Relaxed structures from a DFT study of an adlayer of NH3 on Si-terminated CoSi2(111)

They can include metastable forms and reference structures, such as a clean host or a free molecule. Learned potentials proposed many of the starting structures, and made any amorphous part.

A slab (Co36H18N6Si72), relaxed in rev-vdW-DF2 with the first 54 atoms held:
132
Lattice="11.3475 0 0 -5.6737 9.8272 0 0 0 27.5" pbc="T T F"
Si 0 2.184 6
Si 3.783 2.184 6
Si 7.565 2.184 6
Si -1.891 5.46 6
Si 1.891 5.46 6
Si 5.674 5.46 6
Si -3.782 8.735 6
Si 0 8.735 6
Si 3.783 8.735 6
Co 1.891 1.092 6.772
Co 5.674 1.092 6.772
Co 9.456 1.092 6.772
Co 0 4.368 6.772
Co 3.783 4.368 6.772
Co 7.565 4.368 6.772
Co -1.891 7.643 6.772
Co 1.891 7.643 6.772
Co 5.674 7.643 6.772
Si 0 0 7.544
Si 3.783 0 7.544
Si 7.565 0 7.544
Si -1.891 3.276 7.544
Si 1.891 3.276 7.544
Si 5.674 3.276 7.544
Si -3.783 6.552 7.544
Si 0 6.552 7.544
Si 3.783 6.552 7.544
Si 1.891 1.092 9.088
Si 5.674 1.092 9.088
Si 9.456 1.092 9.088
Si 0 4.368 9.088
Si 3.783 4.368 9.088
Si 7.565 4.368 9.088
Si -1.891 7.643 9.088
Si 1.891 7.643 9.088
Si 5.674 7.643 9.088
Co 0 0 9.861
Co 3.783 0 9.861
Co 7.565 0 9.861
Co -1.891 3.276 9.861
Co 1.891 3.276 9.861
Co 5.674 3.276 9.861
Co -3.783 6.552 9.861
Co 0 6.552 9.861
Co 3.783 6.552 9.861
Si 0 2.184 10.633
Si 3.783 2.184 10.633
Si 7.565 2.184 10.633
Si -1.891 5.46 10.633
Si 1.891 5.46 10.633
Si 5.674 5.46 10.633
Si -3.782 8.735 10.633
Si 0 8.735 10.633
Si 3.783 8.735 10.633
Si -1.861 3.251 12.192
Si 1.921 3.258 12.189
Si 5.705 3.267 12.192
Si -3.753 6.534 12.189
Si 0.022 6.531 12.192
Si 3.804 6.537 12.191
Si -5.638 9.804 12.192
Si -1.854 9.815 12.192
Si 1.921 9.81 12.19
Co 0.03 2.159 12.938
Co 3.816 2.176 12.938
Co 7.588 2.168 12.94
Co -1.871 5.432 12.938
Co 1.908 5.443 12.938
Co 5.693 5.456 12.939
Co -3.742 8.72 12.938
Co 0.03 8.717 12.939
Co 3.812 8.722 12.939
Si 1.919 1.077 13.694
Si 5.689 1.079 13.7
Si 9.478 1.084 13.697
Si 0.013 4.351 13.696
Si 3.802 4.364 13.695
Si 7.574 4.352 13.696
Si -1.861 7.624 13.694
Si 1.915 7.627 13.697
Si 5.696 7.643 13.697
Si 0.031 2.16 15.264
Si 3.801 2.195 15.264
Si 7.56 2.164 15.271
Si -1.905 5.421 15.265
Si 1.887 5.441 15.265
Si 5.678 5.489 15.267
Si -3.726 8.719 15.264
Si 0.036 8.712 15.269
Si 3.801 8.748 15.268
Co 1.925 1.084 15.986
Co 5.675 1.066 15.996
Co 9.458 1.102 15.99
Co -0.002 4.34 15.99
Co 3.785 4.381 15.988
Co 7.535 4.356 15.989
Co -1.855 7.603 15.986
Co 1.925 7.634 15.991
Co 5.706 7.675 15.99
Si 0.023 0.01 16.666
Si 1.899 3.272 16.721
Si 5.662 3.273 16.665
Si 9.45 3.273 16.668
Si -3.773 6.547 16.715
Si 0.014 6.526 16.659
Si 3.802 6.559 16.664
Si -1.877 9.806 16.668
Si 1.899 9.82 16.729
N -0.179 0.499 18.721
H 0.197 1.459 18.747
H 4.299 2.777 18.741
N 5.322 2.903 18.718
N 9.176 3.651 18.724
H -2.575 4.603 18.708
H 5.27 6.448 18.719
N 0.454 6.477 18.709
N 4.246 6.585 18.718
H -2.836 8.633 18.685
N -2.181 9.432 18.718
H 1.094 5.674 18.79
H 10.155 0.52 18.902
H 5.789 2.011 18.934
H 0.961 7.349 18.916
H 8.474 3.008 19.111
H 4.041 7.511 19.112
H 3.077 0.397 19.226
H -1.317 9.126 19.184
H -1.314 3.622 19.294
H 3.775 5.854 19.269
H -0.342 6.348 19.349
H 5.592 3.637 19.388
H -5.362 9.745 19.415

A slab (Co36H18N6Si72), relaxed in rev-vdW-DF2 with the first 54 atoms held:
132
Lattice="11.3475 0 0 -5.6737 9.8272 0 0 0 27.5" pbc="T T F"
Si 0 2.184 6
Si 3.783 2.184 6
Si 7.565 2.184 6
Si -1.891 5.46 6
Si 1.891 5.46 6
Si 5.674 5.46 6
Si -3.782 8.735 6
Si 0 8.735 6
Si 3.783 8.735 6
Co 1.891 1.092 6.772
Co 5.674 1.092 6.772
Co 9.456 1.092 6.772
Co 0 4.368 6.772
Co 3.783 4.368 6.772
Co 7.565 4.368 6.772
Co -1.891 7.643 6.772
Co 1.891 7.643 6.772
Co 5.674 7.643 6.772
Si 0 0 7.544
Si 3.783 0 7.544
Si 7.565 0 7.544
Si -1.891 3.276 7.544
Si 1.891 3.276 7.544
Si 5.674 3.276 7.544
Si -3.783 6.552 7.544
Si 0 6.552 7.544
Si 3.783 6.552 7.544
Si 1.891 1.092 9.088
Si 5.674 1.092 9.088
Si 9.456 1.092 9.088
Si 0 4.368 9.088
Si 3.783 4.368 9.088
Si 7.565 4.368 9.088
Si -1.891 7.643 9.088
Si 1.891 7.643 9.088
Si 5.674 7.643 9.088
Co 0 0 9.861
Co 3.783 0 9.861
Co 7.565 0 9.861
Co -1.891 3.276 9.861
Co 1.891 3.276 9.861
Co 5.674 3.276 9.861
Co -3.783 6.552 9.861
Co 0 6.552 9.861
Co 3.783 6.552 9.861
Si 0 2.184 10.633
Si 3.783 2.184 10.633
Si 7.565 2.184 10.633
Si -1.891 5.46 10.633
Si 1.891 5.46 10.633
Si 5.674 5.46 10.633
Si -3.782 8.735 10.633
Si 0 8.735 10.633
Si 3.783 8.735 10.633
Si -1.862 3.251 12.192
Si 1.926 3.262 12.186
Si 5.709 3.261 12.192
Si -3.758 6.535 12.193
Si 0.021 6.529 12.186
Si 3.808 6.534 12.195
Si -5.644 9.808 12.193
Si -1.857 9.812 12.186
Si 1.919 9.806 12.195
Co 0.034 2.168 12.941
Co 3.817 2.172 12.924
Co 7.595 2.165 12.946
Co -1.879 5.433 12.933
Co 1.909 5.448 12.933
Co 5.699 5.447 12.948
Co -3.75 8.723 12.941
Co 0.027 8.709 12.932
Co 3.808 8.718 12.957
Si 1.924 1.085 13.69
Si 5.694 1.073 13.698
Si 9.479 1.081 13.695
Si 7.574 4.347 13.719
Si 0.018 4.357 13.686
Si 3.798 4.357 13.697
Si -1.869 7.627 13.688
Si 1.915 7.633 13.72
Si 5.698 7.631 13.696
Si 3.819 2.184 15.244
Si -1.899 5.43 15.245
Si 0.04 2.183 15.263
Si 7.58 2.157 15.278
Si 5.679 5.45 15.282
Si 1.884 5.46 15.251
Si -3.743 8.734 15.262
Si 0.013 8.699 15.251
Si 3.811 8.727 15.296
Co 1.932 1.095 15.983
Co 5.683 1.061 15.992
Co 9.492 1.089 15.981
Co 7.551 4.338 16.032
Co -0.002 4.372 15.975
Co 3.775 4.365 15.991
Co -1.872 7.607 15.977
Co 1.919 7.642 16.034
Co 5.708 7.645 15.982
Si 0.04 0.008 16.695
Si -1.883 3.274 16.665
Si 1.908 3.273 16.676
Si 5.656 3.25 16.706
Si -3.767 6.535 16.666
Si 0.017 6.547 16.692
Si 3.787 6.527 16.689
Si -1.872 9.821 16.676
Si 1.884 9.823 16.69
H 0.386 2.695 18.613
H -3.129 8.782 18.611
N 8.045 0.365 18.691
N 1.243 3.269 18.661
N 4.309 6.824 18.691
H 4.605 7.811 18.738
N -2.207 9.243 18.66
H 9.04 0.113 18.788
H 7.994 1.386 18.815
N 5.436 3.155 18.757
H 8.077 4.63 18.84
H 4.534 3.614 18.935
H 0.96 4.231 18.894
H 5.151 6.262 18.877
H -1.511 8.521 18.895
H 5.351 2.154 18.966
H 6.211 3.598 19.31
H 3.445 0.158 19.374
H 1.877 2.884 19.376
H 3.57 6.619 19.378
H 1.792 9.708 19.391
N 7.823 4.511 19.839
H 7.798 5.454 20.238
H 8.613 4.031 20.28

A slab (Co36H18N6Si72), relaxed in rev-vdW-DF2 with the first 54 atoms held:
132
Lattice="11.3475 0 0 -5.6737 9.8272 0 0 0 27.5" pbc="T T F"
Si 0 2.184 6
Si 3.783 2.184 6
Si 7.565 2.184 6
Si -1.891 5.46 6
Si 1.891 5.46 6
Si 5.674 5.46 6
Si -3.782 8.735 6
Si 0 8.735 6
Si 3.783 8.735 6
Co 1.891 1.092 6.772
Co 5.674 1.092 6.772
Co 9.456 1.092 6.772
Co 0 4.368 6.772
Co 3.783 4.368 6.772
Co 7.565 4.368 6.772
Co -1.891 7.643 6.772
Co 1.891 7.643 6.772
Co 5.674 7.643 6.772
Si 0 0 7.544
Si 3.783 0 7.544
Si 7.565 0 7.544
Si -1.891 3.276 7.544
Si 1.891 3.276 7.544
Si 5.674 3.276 7.544
Si -3.783 6.552 7.544
Si 0 6.552 7.544
Si 3.783 6.552 7.544
Si 1.891 1.092 9.088
Si 5.674 1.092 9.088
Si 9.456 1.092 9.088
Si 0 4.368 9.088
Si 3.783 4.368 9.088
Si 7.565 4.368 9.088
Si -1.891 7.643 9.088
Si 1.891 7.643 9.088
Si 5.674 7.643 9.088
Co 0 0 9.861
Co 3.783 0 9.861
Co 7.565 0 9.861
Co -1.891 3.276 9.861
Co 1.891 3.276 9.861
Co 5.674 3.276 9.861
Co -3.783 6.552 9.861
Co 0 6.552 9.861
Co 3.783 6.552 9.861
Si 0 2.184 10.633
Si 3.783 2.184 10.633
Si 7.565 2.184 10.633
Si -1.891 5.46 10.633
Si 1.891 5.46 10.633
Si 5.674 5.46 10.633
Si -3.782 8.735 10.633
Si 0 8.735 10.633
Si 3.783 8.735 10.633
Si -1.859 3.26 12.19
Si 1.924 3.261 12.193
Si 5.697 3.259 12.191
Si -3.752 6.533 12.196
Si 0.032 6.532 12.19
Si 3.816 6.54 12.189
Si -5.643 9.814 12.19
Si -1.871 9.804 12.19
Si 1.915 9.814 12.185
Co 0.035 2.175 12.941
Co 3.802 2.159 12.942
Co 7.59 2.175 12.929
Co -1.858 5.442 12.946
Co 1.928 5.447 12.94
Co 5.7 5.444 12.947
Co -3.765 8.717 12.95
Co 0.022 8.716 12.935
Co 3.806 8.728 12.93
Si 1.913 1.074 13.72
Si 5.696 1.074 13.681
Si 9.476 1.089 13.681
Si 0.027 4.358 13.7
Si 3.805 4.352 13.693
Si 7.593 4.361 13.706
Si -1.877 7.635 13.696
Si 1.915 7.636 13.688
Si 5.684 7.627 13.705
Si 7.577 2.195 15.245
Si 3.791 8.752 15.247
Si 3.8 2.145 15.27
Si 0.039 2.183 15.264
Si 1.932 5.45 15.26
Si 5.688 5.433 15.279
Si -1.85 5.452 15.278
Si -3.796 8.713 15.28
Si 0.009 8.715 15.262
Co 1.902 1.062 16.032
Co 5.705 1.078 15.966
Co 9.476 1.115 15.967
Co 3.808 4.327 15.981
Co 0.044 4.373 15.994
Co 7.594 4.372 16.011
Co -1.889 7.639 15.988
Co 1.908 7.638 15.978
Co 5.651 7.624 16.005
Si 7.584 0.003 16.627
Si -1.878 3.274 16.661
Si 1.912 3.257 16.686
Si 5.709 3.254 16.704
Si 3.775 6.542 16.673
Si -3.78 6.551 16.669
Si 0.012 6.568 16.711
Si -1.875 9.812 16.69
Si 5.654 9.813 16.691
N 4.116 0.174 18.69
N -1.455 3.492 18.675
H 2.523 5.623 18.681
N 3.496 5.967 18.665
N -3.835 6.822 18.712
H 3.291 9.544 18.705
N 2.276 9.725 18.672
H 4.688 1.029 18.754
H -1.087 4.452 18.762
H 4.114 5.158 18.827
H 1.274 1.059 18.862
H -0.691 2.84 18.901
H -4.184 7.78 18.855
H -0.995 9.197 18.991
H 7.753 0.79 19.144
H -2.893 6.726 19.114
H 1.757 8.955 19.116
H 6.867 6.154 19.152
H 3.253 0.277 19.273
H 9.092 3.342 19.305
H 3.627 6.688 19.389
N 1.528 0.975 19.865
H 1.668 1.928 20.215
H 0.723 0.58 20.356

A slab (Co36H21N7Si72), relaxed in rev-vdW-DF2 with the first 54 atoms held:
136
Lattice="11.3475 0 0 -5.6737 9.8272 0 0 0 27.5" pbc="T T F"
Si 0 2.184 6
Si 3.783 2.184 6
Si 7.565 2.184 6
Si -1.891 5.46 6
Si 1.891 5.46 6
Si 5.674 5.46 6
Si -3.782 8.735 6
Si 0 8.735 6
Si 3.783 8.735 6
Co 1.891 1.092 6.772
Co 5.674 1.092 6.772
Co 9.456 1.092 6.772
Co 0 4.368 6.772
Co 3.783 4.368 6.772
Co 7.565 4.368 6.772
Co -1.891 7.643 6.772
Co 1.891 7.643 6.772
Co 5.674 7.643 6.772
Si 0 0 7.544
Si 3.783 0 7.544
Si 7.565 0 7.544
Si -1.891 3.276 7.544
Si 1.891 3.276 7.544
Si 5.674 3.276 7.544
Si -3.783 6.552 7.544
Si 0 6.552 7.544
Si 3.783 6.552 7.544
Si 1.891 1.092 9.088
Si 5.674 1.092 9.088
Si 9.456 1.092 9.088
Si 0 4.368 9.088
Si 3.783 4.368 9.088
Si 7.565 4.368 9.088
Si -1.891 7.643 9.088
Si 1.891 7.643 9.088
Si 5.674 7.643 9.088
Co 0 0 9.861
Co 3.783 0 9.861
Co 7.565 0 9.861
Co -1.891 3.276 9.861
Co 1.891 3.276 9.861
Co 5.674 3.276 9.861
Co -3.783 6.552 9.861
Co 0 6.552 9.861
Co 3.783 6.552 9.861
Si 0 2.184 10.633
Si 3.783 2.184 10.633
Si 7.565 2.184 10.633
Si -1.891 5.46 10.633
Si 1.891 5.46 10.633
Si 5.674 5.46 10.633
Si -3.782 8.735 10.633
Si 0 8.735 10.633
Si 3.783 8.735 10.633
Si -1.863 3.257 12.19
Si 1.921 3.261 12.191
Si 5.699 3.261 12.187
Si -3.756 6.534 12.189
Si 0.03 6.527 12.186
Si 3.811 6.54 12.191
Si -5.642 9.818 12.188
Si -1.858 9.81 12.191
Si 1.921 9.811 12.194
Co 0.026 2.174 12.947
Co 3.808 2.167 12.943
Co 7.587 2.171 12.947
Co -1.871 5.442 12.932
Co 1.923 5.446 12.946
Co 5.698 5.445 12.933
Co -3.754 8.722 12.93
Co 0.031 8.708 12.943
Co 3.813 8.731 12.948
Si 1.905 1.082 13.697
Si 5.693 1.077 13.68
Si 9.479 1.086 13.706
Si 3.805 4.348 13.71
Si 0.023 4.364 13.694
Si 7.578 4.354 13.704
Si -1.869 7.627 13.693
Si 1.915 7.629 13.7
Si 5.697 7.634 13.691
Si -1.891 5.444 15.246
Si 5.682 5.447 15.245
Si -3.755 8.719 15.244
Si 0.015 2.206 15.275
Si 3.795 2.157 15.271
Si 7.575 2.176 15.274
Si 1.923 5.453 15.278
Si 0.027 8.697 15.268
Si 3.814 8.742 15.269
Co 1.888 1.076 15.991
Co 5.686 1.054 15.958
Co 9.472 1.109 16.006
Co 3.801 4.338 16.015
Co 0.011 4.393 15.986
Co 7.564 4.356 16.008
Co -1.875 7.628 15.99
Co 1.93 7.633 15.996
Co 5.698 7.631 15.985
Si -3.77 6.54 16.636
Si -1.877 3.298 16.701
Si 1.894 3.274 16.69
Si 5.682 3.253 16.682
Si 3.813 6.535 16.668
Si 0.004 6.552 16.704
Si -5.664 9.82 16.658
Si -1.894 9.821 16.667
Si 1.908 9.818 16.675
N 5.849 2.805 18.625
H 4.477 8.869 18.631
H 6.742 2.3 18.716
N 1.59 3.076 18.683
N 0.178 6.901 18.685
H 0.765 7.749 18.713
N 5.276 9.523 18.66
H 0.567 2.99 18.769
H 5.095 2.147 18.864
H 2.036 2.2 18.98
H 5.806 5.986 18.962
H -2.923 7.58 18.967
H 10.662 0.556 19.145
H 3.093 5.88 19.057
H 6.063 9.068 19.14
H 5.847 3.652 19.238
H 0.688 6.141 19.151
H -0.724 7.097 19.175
H 1.928 3.885 19.254
H 7.207 5.415 19.555
H -2.227 8.93 19.552
N 6.206 5.485 19.773
N -2.397 7.943 19.779
N 2.87 5.454 19.977
H 3.757 5.049 20.296
H 6.113 6.097 20.588
H 2.649 6.217 20.622
H -2.991 7.899 20.61

A slab (Co36H21N7Si72), relaxed in rev-vdW-DF2 with the first 54 atoms held:
136
Lattice="11.3475 0 0 -5.6737 9.8272 0 0 0 27.5" pbc="T T F"
Si 0 2.184 6
Si 3.783 2.184 6
Si 7.565 2.184 6
Si -1.891 5.46 6
Si 1.891 5.46 6
Si 5.674 5.46 6
Si -3.782 8.735 6
Si 0 8.735 6
Si 3.783 8.735 6
Co 1.891 1.092 6.772
Co 5.674 1.092 6.772
Co 9.456 1.092 6.772
Co 0 4.368 6.772
Co 3.783 4.368 6.772
Co 7.565 4.368 6.772
Co -1.891 7.643 6.772
Co 1.891 7.643 6.772
Co 5.674 7.643 6.772
Si 0 0 7.544
Si 3.783 0 7.544
Si 7.565 0 7.544
Si -1.891 3.276 7.544
Si 1.891 3.276 7.544
Si 5.674 3.276 7.544
Si -3.783 6.552 7.544
Si 0 6.552 7.544
Si 3.783 6.552 7.544
Si 1.891 1.092 9.088
Si 5.674 1.092 9.088
Si 9.456 1.092 9.088
Si 0 4.368 9.088
Si 3.783 4.368 9.088
Si 7.565 4.368 9.088
Si -1.891 7.643 9.088
Si 1.891 7.643 9.088
Si 5.674 7.643 9.088
Co 0 0 9.861
Co 3.783 0 9.861
Co 7.565 0 9.861
Co -1.891 3.276 9.861
Co 1.891 3.276 9.861
Co 5.674 3.276 9.861
Co -3.783 6.552 9.861
Co 0 6.552 9.861
Co 3.783 6.552 9.861
Si 0 2.184 10.633
Si 3.783 2.184 10.633
Si 7.565 2.184 10.633
Si -1.891 5.46 10.633
Si 1.891 5.46 10.633
Si 5.674 5.46 10.633
Si -3.782 8.735 10.633
Si 0 8.735 10.633
Si 3.783 8.735 10.633
Si -1.866 3.258 12.191
Si 1.92 3.263 12.19
Si 5.7 3.254 12.188
Si -3.755 6.532 12.187
Si 0.032 6.535 12.187
Si 3.811 6.541 12.191
Si -5.642 9.817 12.186
Si -1.859 9.811 12.191
Si 1.917 9.809 12.195
Co 0.022 2.175 12.943
Co 3.81 2.168 12.942
Co 7.586 2.163 12.948
Co -1.865 5.447 12.931
Co 1.923 5.45 12.945
Co 5.697 5.438 12.929
Co -3.752 8.716 12.932
Co 3.812 8.733 12.945
Co 0.025 8.716 12.952
Si 1.906 1.08 13.678
Si 5.691 1.081 13.71
Si 9.481 1.085 13.719
Si 3.803 4.347 13.711
Si 0.026 4.364 13.698
Si 7.584 4.353 13.684
Si -1.866 7.628 13.707
Si 1.914 7.633 13.695
Si 5.696 7.632 13.674
Si 5.684 5.437 15.24
Si -1.871 5.454 15.246
Si 0.018 2.198 15.27
Si 3.782 2.157 15.27
Si 7.579 2.165 15.271
Si 1.923 5.459 15.277
Si -3.753 8.708 15.253
Si 0.021 8.716 15.28
Si 3.812 8.746 15.268
Co 1.888 1.067 15.958
Co 5.681 1.074 16.009
Co 9.478 1.101 16.035
Co 3.797 4.337 16.02
Co 0.027 4.38 15.996
Co 7.58 4.36 15.971
Co -1.869 7.626 16.015
Co 1.927 7.647 15.984
Co 5.694 7.622 15.953
Si 3.812 6.538 16.649
Si 7.567 6.529 16.647
Si -1.871 3.303 16.657
Si 1.889 3.26 16.708
Si 5.686 3.266 16.66
Si 0.018 6.543 16.706
Si -5.656 9.814 16.66
Si -1.899 9.822 16.69
Si 1.91 9.824 16.705
H 7.075 2.624 18.64
N 5.637 9.386 18.638
N 1.925 2.907 18.695
N 6.169 3.117 18.652
N 0.292 6.819 18.677
H 0.803 7.713 18.727
H 2.611 2.147 18.8
H 4.823 8.765 18.752
H 9.853 2.144 18.942
H -4.866 8.844 18.861
H 1.012 2.556 19.027
H 3.57 5.502 19.018
H 0.902 6.081 19.05
H 6.312 4.054 19.052
H -0.127 0.393 19.249
H 5.495 2.568 19.201
H -0.595 6.894 19.227
H -2.304 8.313 19.161
H 2.211 3.735 19.259
H -2.991 6.852 19.351
N -2.346 7.511 19.806
N -1.045 2.145 19.878
N 3.187 5.345 19.971
H -1.003 3.13 20.158
H 2.981 6.273 20.352
H 9.646 1.692 20.522
H 3.949 4.968 20.542
H -2.758 7.817 20.691

A slab (Co36H21N7Si72), relaxed in rev-vdW-DF2 with the first 54 atoms held:
136
Lattice="11.3475 0 0 -5.6737 9.8272 0 0 0 27.5" pbc="T T F"
Si 0 2.184 6
Si 3.783 2.184 6
Si 7.565 2.184 6
Si -1.891 5.46 6
Si 1.891 5.46 6
Si 5.674 5.46 6
Si -3.782 8.735 6
Si 0 8.735 6
Si 3.783 8.735 6
Co 1.891 1.092 6.772
Co 5.674 1.092 6.772
Co 9.456 1.092 6.772
Co 0 4.368 6.772
Co 3.783 4.368 6.772
Co 7.565 4.368 6.772
Co -1.891 7.643 6.772
Co 1.891 7.643 6.772
Co 5.674 7.643 6.772
Si 0 0 7.544
Si 3.783 0 7.544
Si 7.565 0 7.544
Si -1.891 3.276 7.544
Si 1.891 3.276 7.544
Si 5.674 3.276 7.544
Si -3.783 6.552 7.544
Si 0 6.552 7.544
Si 3.783 6.552 7.544
Si 1.891 1.092 9.088
Si 5.674 1.092 9.088
Si 9.456 1.092 9.088
Si 0 4.368 9.088
Si 3.783 4.368 9.088
Si 7.565 4.368 9.088
Si -1.891 7.643 9.088
Si 1.891 7.643 9.088
Si 5.674 7.643 9.088
Co 0 0 9.861
Co 3.783 0 9.861
Co 7.565 0 9.861
Co -1.891 3.276 9.861
Co 1.891 3.276 9.861
Co 5.674 3.276 9.861
Co -3.783 6.552 9.861
Co 0 6.552 9.861
Co 3.783 6.552 9.861
Si 0 2.184 10.633
Si 3.783 2.184 10.633
Si 7.565 2.184 10.633
Si -1.891 5.46 10.633
Si 1.891 5.46 10.633
Si 5.674 5.46 10.633
Si -3.782 8.735 10.633
Si 0 8.735 10.633
Si 3.783 8.735 10.633
Si -1.861 3.251 12.19
Si 1.921 3.254 12.195
Si 5.701 3.258 12.191
Si -3.75 6.538 12.189
Si 0.027 6.529 12.184
Si 3.811 6.541 12.185
Si -5.638 9.815 12.192
Si -1.861 9.813 12.194
Si 1.915 9.811 12.189
Co 7.59 2.161 12.945
Co -1.864 5.438 12.93
Co 1.921 5.443 12.93
Co 5.695 5.45 12.933
Co 0.023 8.713 12.936
Co 3.809 8.733 12.926
Co 0.033 2.161 12.953
Co 3.807 2.168 12.963
Co -3.751 8.729 12.952
Si 1.913 1.081 13.743
Si 5.694 1.076 13.697
Si 9.477 1.091 13.717
Si 0.02 4.358 13.692
Si 3.807 4.356 13.703
Si 7.581 4.354 13.688
Si -1.871 7.621 13.699
Si 1.912 7.631 13.675
Si 5.695 7.636 13.677
Si 1.921 5.45 15.243
Si 3.8 8.755 15.229
Si 0.029 2.179 15.279
Si 3.807 2.174 15.296
Si 7.572 2.174 15.28
Si -1.886 5.422 15.254
Si 5.683 5.464 15.257
Si -3.757 8.731 15.277
Si 0.008 8.705 15.253
Co 5.684 1.061 15.986
Co 9.473 1.11 16.029
Co 0.021 4.371 15.983
Co 3.807 4.362 16.007
Co 7.557 4.36 15.978
Co -1.883 7.605 15.998
Co 1.92 7.638 15.956
Co 5.68 7.654 15.958
Co 1.915 1.087 16.068
Si 3.797 6.565 16.635
Si 1.909 9.81 16.639
Si -1.89 3.297 16.707
Si 1.901 3.3 16.688
Si 5.693 3.273 16.727
Si 0.012 6.541 16.655
Si 7.57 6.526 16.672
Si -1.871 9.785 16.709
Si 5.666 9.816 16.672
H 0.473 8.012 18.642
H 4.745 2.101 18.657
N 5.427 2.876 18.675
N -1.817 3.497 18.685
N 0.377 6.985 18.65
N 7.166 6.96 18.661
H -4.136 7.989 18.711
H 6.19 6.681 18.834
H -1.734 4.507 18.85
H 3.391 5.049 18.858
H 1.29 6.585 18.907
H 8.127 0.864 19.039
H 1.039 1.967 18.998
H 6.288 2.518 19.125
H -0.999 2.999 19.119
H 8.669 3.144 19.13
H 5.018 3.66 19.225
H -0.345 6.707 19.33
H -3.556 6.548 19.367
H -0.021 0.847 19.482
N 0.346 1.771 19.741
N 7.869 1.292 19.948
N 3.606 4.958 19.868
H 2.811 4.483 20.304
H 3.648 5.906 20.251
H 7.182 0.662 20.371
H 8.705 1.25 20.539
H 0.866 1.659 20.616

A slab (Co36H21N7Si72), relaxed in rev-vdW-DF2 with the first 54 atoms held:
136
Lattice="11.3475 0 0 -5.6737 9.8272 0 0 0 27.5" pbc="T T F"
Si 0 2.184 6
Si 3.783 2.184 6
Si 7.565 2.184 6
Si -1.891 5.46 6
Si 1.891 5.46 6
Si 5.674 5.46 6
Si -3.782 8.735 6
Si 0 8.735 6
Si 3.783 8.735 6
Co 1.891 1.092 6.772
Co 5.674 1.092 6.772
Co 9.456 1.092 6.772
Co 0 4.368 6.772
Co 3.783 4.368 6.772
Co 7.565 4.368 6.772
Co -1.891 7.643 6.772
Co 1.891 7.643 6.772
Co 5.674 7.643 6.772
Si 0 0 7.544
Si 3.783 0 7.544
Si 7.565 0 7.544
Si -1.891 3.276 7.544
Si 1.891 3.276 7.544
Si 5.674 3.276 7.544
Si -3.783 6.552 7.544
Si 0 6.552 7.544
Si 3.783 6.552 7.544
Si 1.891 1.092 9.088
Si 5.674 1.092 9.088
Si 9.456 1.092 9.088
Si 0 4.368 9.088
Si 3.783 4.368 9.088
Si 7.565 4.368 9.088
Si -1.891 7.643 9.088
Si 1.891 7.643 9.088
Si 5.674 7.643 9.088
Co 0 0 9.861
Co 3.783 0 9.861
Co 7.565 0 9.861
Co -1.891 3.276 9.861
Co 1.891 3.276 9.861
Co 5.674 3.276 9.861
Co -3.783 6.552 9.861
Co 0 6.552 9.861
Co 3.783 6.552 9.861
Si 0 2.184 10.633
Si 3.783 2.184 10.633
Si 7.565 2.184 10.633
Si -1.891 5.46 10.633
Si 1.891 5.46 10.633
Si 5.674 5.46 10.633
Si -3.782 8.735 10.633
Si 0 8.735 10.633
Si 3.783 8.735 10.633
Si -1.866 3.254 12.192
Si 1.917 3.256 12.195
Si 5.696 3.258 12.19
Si -3.752 6.536 12.189
Si 0.034 6.532 12.185
Si 3.818 6.54 12.184
Si -5.643 9.812 12.195
Si -1.868 9.81 12.193
Si 1.921 9.814 12.187
Co 7.586 2.167 12.942
Co -1.857 5.443 12.934
Co 1.928 5.446 12.934
Co 5.703 5.446 12.934
Co 0.025 8.719 12.923
Co 3.809 8.728 12.937
Co 0.024 2.164 12.96
Co 3.796 2.162 12.951
Co -3.757 8.724 12.953
Si 1.908 1.077 13.74
Si 5.691 1.082 13.691
Si 9.471 1.087 13.717
Si 0.024 4.356 13.683
Si 3.813 4.356 13.695
Si 7.589 4.357 13.7
Si -1.873 7.629 13.688
Si 1.915 7.633 13.678
Si 5.69 7.629 13.695
Si 1.935 5.452 15.247
Si 0.01 8.722 15.227
Si 0.012 2.167 15.291
Si 3.788 2.164 15.276
Si 7.564 2.183 15.271
Si -1.859 5.445 15.259
Si 5.711 5.449 15.262
Si -3.778 8.718 15.282
Si 3.792 8.744 15.253
Co 5.677 1.075 15.981
Co 9.456 1.098 16.027
Co 0.037 4.36 15.966
Co 3.824 4.351 15.992
Co 7.593 4.373 15.999
Co -1.878 7.629 15.978
Co 1.902 7.643 15.962
Co 5.667 7.632 15.987
Co 1.893 1.077 16.065
Si 0.02 6.543 16.63
Si 3.794 6.535 16.649
Si 1.883 9.814 16.65
Si -1.888 3.287 16.703
Si 1.921 3.293 16.678
Si 5.702 3.272 16.705
Si -3.768 6.542 16.714
Si -1.872 9.808 16.661
Si 5.655 9.81 16.712
N 3.287 6.612 18.647
H -4.271 8.045 18.6
N 5.838 2.964 18.681
H -0.386 3.209 18.672
N -1.402 3.391 18.663
H 2.353 6.173 18.677
N -3.843 7.107 18.678
H 2.904 1.622 18.847
H 6.582 2.262 18.795
H 9.023 0.582 18.891
H 3.183 7.6 18.916
H -1.547 4.353 18.989
H 4.949 2.591 19.11
H 6.126 3.824 19.165
H 6.862 6.521 19.223
H -2.921 7.199 19.167
H -0.541 7.21 19.189
H 9.458 2.695 19.27
H 3.925 6.123 19.29
H -1.153 8.696 19.29
N 3.279 1.938 19.76
N -1.15 7.792 19.783
N 8.952 0.871 19.885
H 2.621 2.647 20.096
H 8.101 0.44 20.257
H 9.746 0.451 20.376
H 3.208 1.14 20.397
H -0.678 7.927 20.681
